Relaxed crystal structures

TiMo3B8 (P6/mmm), relaxed in r2SCAN:
{"group": "P6/mmm", "cell": {"a": 6.072, "c": 3.251}, "sites": [["Ti", "1a", 0, 0, 0], ["Mo", "3f", 0.5, 0, 0], ["B", "2d", "1/3", "2/3", 0.5], ["B", "6m", 0.1657, 0.3314, 0.5]]}

TiMo3B8 (P-6m2), relaxed in r2SCAN:
{"group": "P-6m2", "cell": {"a": 2.993, "c": 14.04}, "sites": [["Ti", "1a", 0, 0, 0], ["Mo", "2g", 0, 0, 0.2278], ["Mo", "1d", "1/3", "2/3", 0.5], ["B", "2h", "1/3", "2/3", 0.1147], ["B", "2i", "2/3", "1/3", 0.114], ["B", "2h", "1/3", "2/3", 0.3427], ["B", "2g", 0, 0, 0.3868]]}

TiMo3B8 (R3m), relaxed in r2SCAN:
{"group": "R3m", "cell": {"a": 3.031, "c": 40.098}, "sites": [["Mo", "3a", 0, 0, 0], ["Ti", "3a", 0, 0, 0.0798], ["Mo", "3a", 0, 0, 0.16], ["Mo", "3a", 0, 0, 0.2386], ["B", "3a", 0, 0, 0.2941], ["B", "3a", 0, 0, 0.9452], ["B", "3a", 0, 0, 0.3727], ["B", "3a", 0, 0, 0.7065], ["B", "3a", 0, 0, 0.4516], ["B", "3a", 0, 0, 0.7851], ["B", "3a", 0, 0, 0.5332], ["B", "3a", 0, 0, 0.8671]]}

TiCr3B8 (R3m), relaxed in r2SCAN:
{"group": "R3m", "cell": {"a": 2.956, "c": 38.022}, "sites": [["Cr", "3a", 0, 0, 0], ["Ti", "3a", 0, 0, 0.0797], ["Cr", "3a", 0, 0, 0.1631], ["Cr", "3a", 0, 0, 0.2404], ["B", "3a", 0, 0, 0.295], ["B", "3a", 0, 0, 0.9454], ["B", "3a", 0, 0, 0.3708], ["B", "3a", 0, 0, 0.704], ["B", "3a", 0, 0, 0.4559], ["B", "3a", 0, 0, 0.7893], ["B", "3a", 0, 0, 0.5366], ["B", "3a", 0, 0, 0.8701]]}

TiCr3B8 (R3m), no spin, relaxed in r2SCAN:
{"group": "R3m", "cell": {"a": 2.956, "c": 37.402}, "sites": [["Cr", "3a", 0, 0, 0], ["Ti", "3a", 0, 0, 0.0812], ["Cr", "3a", 0, 0, 0.1638], ["Cr", "3a", 0, 0, 0.2386], ["B", "3a", 0, 0, 0.2946], ["B", "3a", 0, 0, 0.9447], ["B", "3a", 0, 0, 0.3706], ["B", "3a", 0, 0, 0.7041], ["B", "3a", 0, 0, 0.4567], ["B", "3a", 0, 0, 0.7902], ["B", "3a", 0, 0, 0.5357], ["B", "3a", 0, 0, 0.8694]]}

TiMo3B8 (P21/m), relaxed in r2SCAN:
{"group": "P2_1/m", "cell": {"a": 5.251, "b": 3.031, "c": 13.462, "beta": 97.48}, "sites": [["Ti", "2e", 0.2896, 0.25, 0.1196], ["Mo", "2e", 0.7877, 0.75, 0.1205], ["Mo", "2e", 0.3702, 0.25, 0.3578], ["Mo", "2e", 0.8674, 0.75, 0.3576], ["B", "2e", 0.5838, 0.25, -0.0014], ["B", "2e", 0.9167, 0.25, -0.0011], ["B", "2e", 0.6611, 0.25, 0.2402], ["B", "2e", 0.9988, 0.25, 0.2425], ["B", "2e", 0.1638, 0.75, 0.239], ["B", "2e", 0.4938, 0.75, 0.2405], ["B", "2e", 0.4242, 0.25, 0.5234], ["B", "2e", 0.9242, 0.75, 0.5236]]}

TiMo3B8 (Pm), relaxed in r2SCAN:
{"group": "Pm", "cell": {"a": 5.253, "b": 3.035, "c": 19.916, "beta": 95.06}, "sites": [["Mo", "1a", 0, 0, 0], ["Mo", "1b", 0.4997, 0.5, 0.0001], ["Mo", "1a", 0.0569, 0, 0.1605], ["Mo", "1b", 0.5513, 0.5, 0.1588], ["Ti", "1a", 0.107, 0, 0.3241], ["Mo", "1b", 0.6066, 0.5, 0.3249], ["Mo", "1a", 0.1628, 0, 0.4872], ["Ti", "1b", 0.6621, 0.5, 0.487], ["Ti", "1a", 0.2153, 0, 0.6485], ["Mo", "1b", 0.714, 0.5, 0.6489], ["Mo", "1a", 0.2707, 0, 0.8087], ["Mo", "1b", 0.7667, 0.5, 0.8085], ["B", "1a", 0.359, 0, 0.0769], ["B", "1a", 0.6931, 0, 0.0787], ["B", "1b", 0.8588, 0.5, 0.0773], ["B", "1b", 0.1926, 0.5, 0.0785], ["B", "1a", 0.4134, 0, 0.2435], ["B", "1a", 0.748, 0, 0.2428], ["B", "1b", 0.9153, 0.5, 0.2446], ["B", "1b", 0.2462, 0.5, 0.2445], ["B", "1a", 0.4692, 0, 0.407], ["B", "1a", 0.801, 0, 0.407], ["B", "1b", 0.9681, 0.5, 0.4049], ["B", "1b", 0.3002, 0.5, 0.4048], ["B", "1a", 0.5226, 0, 0.5668], ["B", "1a", 0.854, 0, 0.5667], ["B", "1b", 0.0219, 0.5, 0.5685], ["B", "1b", 0.3548, 0.5, 0.5687], ["B", "1a", 0.5738, 0, 0.7292], ["B", "1a", 0.9114, 0, 0.7309], ["B", "1b", 0.0768, 0.5, 0.7286], ["B", "1b", 0.4062, 0.5, 0.7295], ["B", "1a", 0.3064, 0, 0.9197], ["B", "1b", 0.8063, 0.5, 0.9198], ["B", "1a", 0.9625, 0, 0.8881], ["B", "1b", 0.4627, 0.5, 0.8881]]}

TiV3B8 (P6/mmm), relaxed in r2SCAN:
{"group": "P6/mmm", "cell": {"a": 5.991, "c": 3.063}, "sites": [["Ti", "1a", 0, 0, 0], ["V", "3f", 0.5, 0, 0], ["B", "2d", "1/3", "2/3", 0.5], ["B", "6m", 0.1675, 0.335, 0.5]]}
